Relaxed structures: Fm-3m Cu(100) on R-3m BaSiF6(10-10)

8 cells of Cu(100) on 1 of BaSiF6(10-10), with [010] along [0001]; the film is strained by −0.1% and −2.8% in the plane and +2.0% along its normal. The learned potential PET-MAD placed the film on the substrate, for up to three pairs of terminations. DFT then relaxed up to 6 Å on each side of the interface, with the rest of the substrate held and the rest of the film rigid, and the same atoms of each slab alone.

The strained slab of Fm-3m Cu(100) alone (Cu56), relaxed in r2SCAN+rVV10:
56
Lattice="6.9385 0 0 0 7.1311 0 0 0 24" pbc="T T F"
Cu 1.088 0.315 6.566
Cu 4.558 0.311 6.566
Cu 2.825 2.096 6.566
Cu 6.291 2.096 6.566
Cu 1.088 3.877 6.566
Cu 4.558 3.88 6.566
Cu 2.821 5.662 6.566
Cu 6.294 5.661 6.566
Cu 2.823 0.314 8.341
Cu 6.292 0.313 8.341
Cu 1.088 2.096 8.341
Cu 4.558 2.096 8.341
Cu 2.823 3.879 8.341
Cu 6.293 3.879 8.341
Cu 1.089 5.662 8.342
Cu 4.558 5.662 8.341
Cu 1.089 0.314 10.177
Cu 4.558 0.314 10.177
Cu 2.824 2.096 10.177
Cu 6.293 2.096 10.177
Cu 1.089 3.879 10.177
Cu 4.558 3.879 10.177
Cu 2.824 5.662 10.177
Cu 6.293 5.662 10.177
Cu 2.824 0.314 12.002
Cu 6.293 0.314 12.002
Cu 1.09 2.096 12.002
Cu 4.559 2.096 12.002
Cu 2.824 3.879 12.002
Cu 6.293 3.879 12.002
Cu 1.09 5.662 12.002
Cu 4.559 5.662 12.002
Cu 1.089 0.315 13.793
Cu 4.558 0.315 13.793
Cu 2.824 2.098 13.793
Cu 6.293 2.098 13.793
Cu 1.089 3.88 13.793
Cu 4.558 3.88 13.793
Cu 2.824 5.663 13.793
Cu 6.293 5.663 13.793
Cu 2.822 0.312 15.602
Cu 6.291 0.312 15.602
Cu 1.087 2.095 15.602
Cu 4.556 2.095 15.602
Cu 2.822 3.878 15.602
Cu 6.291 3.878 15.602
Cu 1.087 5.66 15.602
Cu 4.556 5.66 15.602
Cu 1.087 0.311 17.357
Cu 4.556 0.311 17.357
Cu 2.822 2.094 17.357
Cu 6.291 2.094 17.357
Cu 1.087 3.877 17.357
Cu 4.556 3.877 17.357
Cu 2.822 5.66 17.357
Cu 6.291 5.66 17.357
